Relaxed structures: Fm-3m Au(100) on I41/amd ScPO4(110)

10 cells of Au(100) on 3 of ScPO4(110), with [01-1] along [001]; the film is strained by −0.3% and −4.2% in the plane and +3.4% along its normal. The learned potential PET-MAD placed the film on the substrate, for up to three pairs of terminations. DFT then relaxed up to 6 Å on each side of the interface, with the rest of the substrate held and the rest of the film rigid, and the same atoms of each slab alone.

The interface (Au60O96P24Sc24), relaxed in r2SCAN+rVV10:
204
Lattice="3.0715 4.9168 0 -13.342 4.9168 0 0 0 44.8" pbc="T T F"
O -1.218 1.14 6.817
O -6.64 3.771 6.808
O -1.169 3.771 6.808
O -9.089 6.057 6.817
O -3.618 6.057 6.817
O -9.04 8.688 6.808
P -6.671 2.458 7.6
P -1.2 2.458 7.6
P -9.071 7.375 7.6
Sc -10.608 4.914 7.835
Sc -5.137 4.914 7.835
Sc 0.334 4.914 7.835
O -2.478 2.186 8.487
O -5.401 2.737 8.499
O 0.07 2.737 8.499
O -10.349 7.103 8.487
O -4.878 7.103 8.487
O -7.801 7.654 8.499
O -9.117 4.567 9.229
O -3.646 4.567 9.229
O 1.826 4.567 9.229
O -12.102 5.27 9.222
O -6.631 5.27 9.222
O -1.16 5.27 9.222
Sc -3.936 2.459 10.01
Sc 1.536 2.459 10.01
Sc -6.335 7.376 10.01
P -0.001 0.001 10.059
P -7.872 4.917 10.059
P -2.401 4.917 10.059
O -0.18 1.271 10.893
O -7.689 3.644 10.888
O -2.217 3.644 10.888
O -8.051 6.188 10.893
O -2.579 6.188 10.893
O -10.088 8.561 10.888
O -2.922 1.269 11.517
O -4.946 3.646 11.518
O 0.525 3.646 11.518
O -10.793 6.186 11.517
O -5.322 6.186 11.517
O -7.346 8.563 11.518
Sc -6.671 2.458 12.361
Sc -1.2 2.458 12.361
P -10.607 4.917 12.361
P -5.135 4.917 12.361
P 0.336 4.917 12.361
Sc -9.071 7.375 12.361
O -11.833 4.537 13.2
O -6.361 4.537 13.2
O -0.89 4.537 13.2
O -9.38 5.297 13.2
O -3.909 5.297 13.2
O 1.562 5.297 13.2
O -5.162 2.078 13.843
O 0.31 2.078 13.843
O -2.709 2.838 13.843
O -7.561 6.995 13.843
O -10.58 7.755 13.843
O -5.109 7.755 13.843
Sc 0 0 14.681
P -3.935 2.458 14.681
P 1.536 2.458 14.681
Sc -7.871 4.917 14.681
Sc -2.4 4.917 14.681
P -6.335 7.375 14.681
O -9.603 3.727 15.52
O -4.132 3.727 15.52
O 1.339 3.727 15.52
O -11.61 6.107 15.52
O -6.139 6.107 15.52
O -0.668 6.107 15.52
O -1.004 1.19 16.163
O -6.867 3.727 16.163
O -1.396 3.727 16.163
O -8.874 6.107 16.163
O -3.403 6.107 16.163
O -9.267 8.644 16.163
P -6.671 2.458 17.002
P -1.2 2.458 17.002
Sc -10.607 4.917 17.002
Sc -5.135 4.917 17.002
Sc 0.336 4.917 17.002
P -9.071 7.375 17.002
O -2.426 2.078 17.84
O -5.445 2.838 17.84
O 0.026 2.838 17.84
O -10.297 6.995 17.84
O -4.826 6.995 17.84
O -7.844 7.755 17.84
O -9.097 4.537 18.483
O -3.626 4.537 18.483
O 1.845 4.537 18.483
O -12.116 5.297 18.483
O -6.645 5.297 18.483
O -1.173 5.297 18.483
P 0 0 19.322
Sc -3.935 2.458 19.322
Sc 1.536 2.458 19.322
P -7.871 4.917 19.322
P -2.4 4.917 19.322
Sc -6.335 7.375 19.322
O -0.191 1.272 20.164
O -7.68 3.645 20.164
O -2.209 3.645 20.164
O -8.062 6.189 20.163
O -2.591 6.189 20.164
O -10.08 8.562 20.163
O -2.927 1.273 20.801
O -4.944 3.643 20.8
O 0.527 3.645 20.8
O -10.797 6.19 20.798
O -5.327 6.189 20.8
O -7.344 8.561 20.798
P -10.606 4.917 21.631
P -5.135 4.916 21.634
P 0.336 4.917 21.635
Sc -9.071 7.375 21.649
Sc -1.2 2.459 21.653
Sc -3.599 7.374 21.653
O -11.848 4.549 22.462
O -6.377 4.548 22.466
O -0.907 4.548 22.465
O -9.364 5.284 22.462
O -3.892 5.285 22.464
O 1.578 5.286 22.466
O -5.209 2.143 23.17
O 0.264 2.146 23.167
O -2.663 2.773 23.171
O -7.61 7.062 23.163
O -10.531 7.689 23.164
O -5.063 7.687 23.166
Sc -13.338 4.919 23.886
Sc -7.874 4.915 23.885
Sc -2.4 4.916 23.89
P -3.936 2.459 24.034
P -11.802 7.372 24.028
P -6.339 7.378 24.027
O -9.466 3.779 24.808
O -3.993 3.78 24.811
O 1.485 3.776 24.809
O -11.746 6.054 24.808
O -6.284 6.057 24.809
O -0.808 6.055 24.811
Au -2.003 3.019 27.348
Au -2.9 6.899 27.344
Au -9.12 7.421 27.325
Au 0.286 1.498 27.378
Au -8.265 3.502 27.38
Au 1.87 3.974 27.399
Au -4.405 4.449 27.398
Au -10.658 4.963 27.401
Au -0.501 5.468 27.399
Au -6.777 5.942 27.398
Au -1.63 1.033 29.473
Au -3.988 2.5 29.463
Au -0.085 3.489 29.469
Au -6.348 3.966 29.472
Au -2.453 4.959 29.47
Au -8.708 5.464 29.47
Au -4.821 6.428 29.468
Au -11.076 6.924 29.462
Au -7.17 7.913 29.462
Au -9.538 9.373 29.47
Au 0.317 1.517 31.583
Au -2.036 2.994 31.585
Au -8.295 3.484 31.583
Au 1.861 3.974 31.587
Au -4.4 4.464 31.583
Au -10.659 4.96 31.576
Au -0.506 5.453 31.584
Au -6.766 5.944 31.587
Au -2.87 6.924 31.585
Au -9.123 7.418 31.587
Au -1.628 1.025 33.698
Au -3.989 2.5 33.698
Au -0.092 3.483 33.698
Au -6.351 3.975 33.698
Au -2.454 4.958 33.698
Au -8.712 5.45 33.698
Au -4.815 6.433 33.698
Au -11.073 6.925 33.698
Au -7.176 7.908 33.698
Au -9.537 9.383 33.698
Au 0.315 1.509 35.84
Au -2.046 2.984 35.84
Au -8.305 3.476 35.84
Au 1.851 3.967 35.84
Au -4.408 4.459 35.84
Au -10.666 4.951 35.84
Au -0.511 5.442 35.84
Au -6.769 5.934 35.84
Au -2.872 6.918 35.84
Au -9.13 7.409 35.84
Au -1.632 1.018 37.971
Au -3.993 2.493 37.971
Au -0.096 3.476 37.971
Au -6.355 3.968 37.971
Au -2.458 4.951 37.971
Au -8.716 5.443 37.971
Au -4.819 6.426 37.971
Au -11.077 6.918 37.971
Au -7.18 7.902 37.971
Au -9.541 9.377 37.971

The strained slab of Fm-3m Au(100) alone (Au60), relaxed in r2SCAN+rVV10:
60
Lattice="3.0715 4.9168 0 -13.342 4.9168 0 0 0 24" pbc="T T F"
Au 0.32 1.519 6.721
Au -2.041 2.994 6.721
Au -8.3 3.486 6.721
Au 1.856 3.978 6.721
Au -4.403 4.469 6.721
Au -10.661 4.961 6.721
Au -0.506 5.453 6.721
Au -6.764 5.944 6.721
Au -2.867 6.928 6.721
Au -9.125 7.42 6.721
Au -1.63 1.028 8.82
Au -3.991 2.503 8.82
Au -0.094 3.487 8.82
Au -6.352 3.978 8.82
Au -2.455 4.962 8.82
Au -8.713 5.453 8.82
Au -4.816 6.437 8.82
Au -11.075 6.928 8.82
Au -7.178 7.912 8.82
Au -9.539 9.387 8.82
Au 0.319 1.521 10.939
Au -2.042 2.996 10.939
Au -8.3 3.487 10.939
Au 1.855 3.979 10.939
Au -4.403 4.471 10.939
Au -10.661 4.963 10.939
Au -0.506 5.454 10.939
Au -6.764 5.946 10.939
Au -2.868 6.929 10.939
Au -9.126 7.421 10.939
Au -1.628 1.03 13.062
Au -3.99 2.505 13.062
Au -0.093 3.488 13.062
Au -6.351 3.98 13.062
Au -2.454 4.963 13.062
Au -8.712 5.455 13.062
Au -4.815 6.438 13.062
Au -11.073 6.93 13.062
Au -7.176 7.913 13.062
Au -9.538 9.388 13.062
Au 0.315 1.514 15.203
Au -2.047 2.989 15.203
Au -8.305 3.481 15.203
Au 1.85 3.972 15.203
Au -4.408 4.464 15.203
Au -10.666 4.956 15.203
Au -0.511 5.447 15.203
Au -6.769 5.939 15.203
Au -2.872 6.923 15.203
Au -9.13 7.414 15.203
Au -1.632 1.023 17.334
Au -3.994 2.498 17.334
Au -0.097 3.481 17.334
Au -6.355 3.973 17.334
Au -2.458 4.956 17.334
Au -8.716 5.448 17.334
Au -4.819 6.432 17.334
Au -11.077 6.923 17.334
Au -7.18 7.907 17.334
Au -9.542 9.382 17.334
